Relaxed point defects in Cd7B4O12 (P21/c)

Each is one defect in a periodic cell, named by the atoms that it adds and removes. Nearby atoms may have rearranged, and its site needn't be the most stable one. Unless it was free, the lattice is the bulk crystal's, which may come from another functional.

One Cd vacancy (B24Cd41O72), relaxed in r2SCAN:
137
Lattice="-6.2738 0 8.8019 -4.4342 0 25.8194 -12.5475 14.3159 17.6038" pbc="T T T"
O -3.575 3.196 7.085
O -3.224 1.13 8.248
B -3.538 2.51 8.26
O -3.824 3.109 9.473
Cd -5.037 2.338 11.052
O -6.747 3.939 11.447
O -3.441 0.806 11.698
Cd -8.33 2.44 12.456
O -6.343 1.267 12.592
B -6.63 4.698 12.638
O -6.324 6.035 12.57
Cd -8.321 7.177 12.735
B -3.771 0.143 12.878
O -6.942 4.064 13.813
O -3.609 0.857 14.053
Cd -5.363 2.409 14.443
Cd -8.307 4.766 15.478
O -6.608 1.537 16.079
O -10.043 8.03 16.059
Cd -11.429 9.546 16.934
O -9.24 6.01 17.094
O -7.244 3.553 17.233
B -9.754 7.252 17.191
B -6.902 2.231 17.253
O -6.72 1.52 18.436
O -10.026 7.875 18.411
Cd -8.534 4.733 18.818
Cd -11.394 11.95 19.901
Cd -11.379 7.304 19.958
Cd -5.423 2.358 20.111
O -13.224 8.694 20.434
O -13.161 13.464 20.39
O -7.193 3.907 20.55
O -9.786 5.616 20.482
Cd -14.601 11.981 21.313
O -12.617 10.795 21.458
O -10.424 3.601 21.639
Cd -8.513 7.154 21.622
B -12.964 9.462 21.561
O -6.614 1.145 21.715
Cd -8.514 2.377 21.691
B -7.003 4.612 21.725
B -10.069 4.93 21.654
O -10.406 8.398 21.697
B -4.05 0.05 21.864
O -9.884 5.629 22.841
O -13.145 8.85 22.789
O -13.167 13.664 22.753
O -7.28 3.937 22.918
Cd -11.553 7.197 23.311
Cd -5.626 2.276 23.431
Cd -14.529 9.474 24.344
Cd -14.54 14.294 24.327
Cd -8.544 0.02 24.517
Cd -8.638 4.686 24.482
O -16.301 12.773 24.813
O -10.322 3.222 24.95
O -12.823 6.315 24.893
O -10.175 8.035 24.936
O -12.856 11.064 24.898
O -7.006 1.737 24.996
Cd -17.721 14.305 25.688
O -15.705 10.69 25.865
B -16.063 12.022 25.957
O -13.534 13.068 26.041
B -10.106 2.538 26.135
Cd -11.637 4.779 26.133
O -9.631 5.977 26.078
B -13.16 6.979 26.077
B -10.002 7.306 26.1
O -13.514 8.313 26.06
Cd -11.608 9.508 26.096
B -13.161 11.745 26.073
O -9.724 1.222 26.157
B -7.181 2.35 26.215
O -7.492 3.707 26.297
Cd -5.519 0.086 26.558
O -16.279 12.624 27.18
O -10.369 3.231 27.313
O -12.936 6.295 27.263
O -10.317 7.944 27.294
O -12.972 11.049 27.258
O -6.965 1.615 27.367
Cd -14.696 9.515 27.692
Cd -14.713 14.287 27.657
Cd -8.751 0.079 27.896
Cd -8.813 4.852 27.927
Cd -11.64 7.118 28.939
O -16.017 10.373 29.305
O -10.14 0.655 29.441
O -13.392 8.668 29.381
O -10.15 5.433 29.519
B -19.225 14.244 30.323
B -16.31 9.724 30.498
Cd -14.767 11.927 30.471
O -16.697 13.14 30.456
O -12.92 5.935 30.552
B -13.214 9.353 30.572
O -12.865 10.68 30.594
O -10.722 3.454 30.749
B -10.42 4.812 30.738
Cd -8.687 2.373 30.949
O -13.508 8.661 31.75
O -16.122 10.435 31.667
O -10.113 0.812 31.808
O -10.305 5.523 31.903
Cd -17.875 11.974 32.088
Cd -11.879 7.087 32.27
Cd -14.783 9.625 33.329
O -16.536 12.796 33.757
O -12.545 6.547 34.271
B -16.365 12.095 34.94
Cd -17.913 14.308 34.901
O -16.003 10.768 34.957
O -13.721 8.455 35.182
B -13.276 7.168 35.294
Cd -11.929 4.907 35.55
O -16.658 12.77 36.118
O -13.407 6.413 36.448
Cd -15.022 9.595 36.681
Cd -17.927 11.872 37.741
O -19.67 13.419 38.138
O -16.365 10.199 38.266
B -19.505 14.131 39.314
B -16.574 9.577 39.486
O -16.891 8.239 39.564
O -16.922 13.023 39.572
Cd -14.941 11.845 39.784
Cd -14.977 6.9 39.967
O -19.8 13.467 40.501
O -16.395 10.342 40.636
Cd -18.153 11.867 41.1
O -19.533 11.294 42.674
B -19.751 11.901 43.895
O -20.064 13.245 43.982
Cd -18.031 9.721 44.219
O -19.566 11.142 45.043
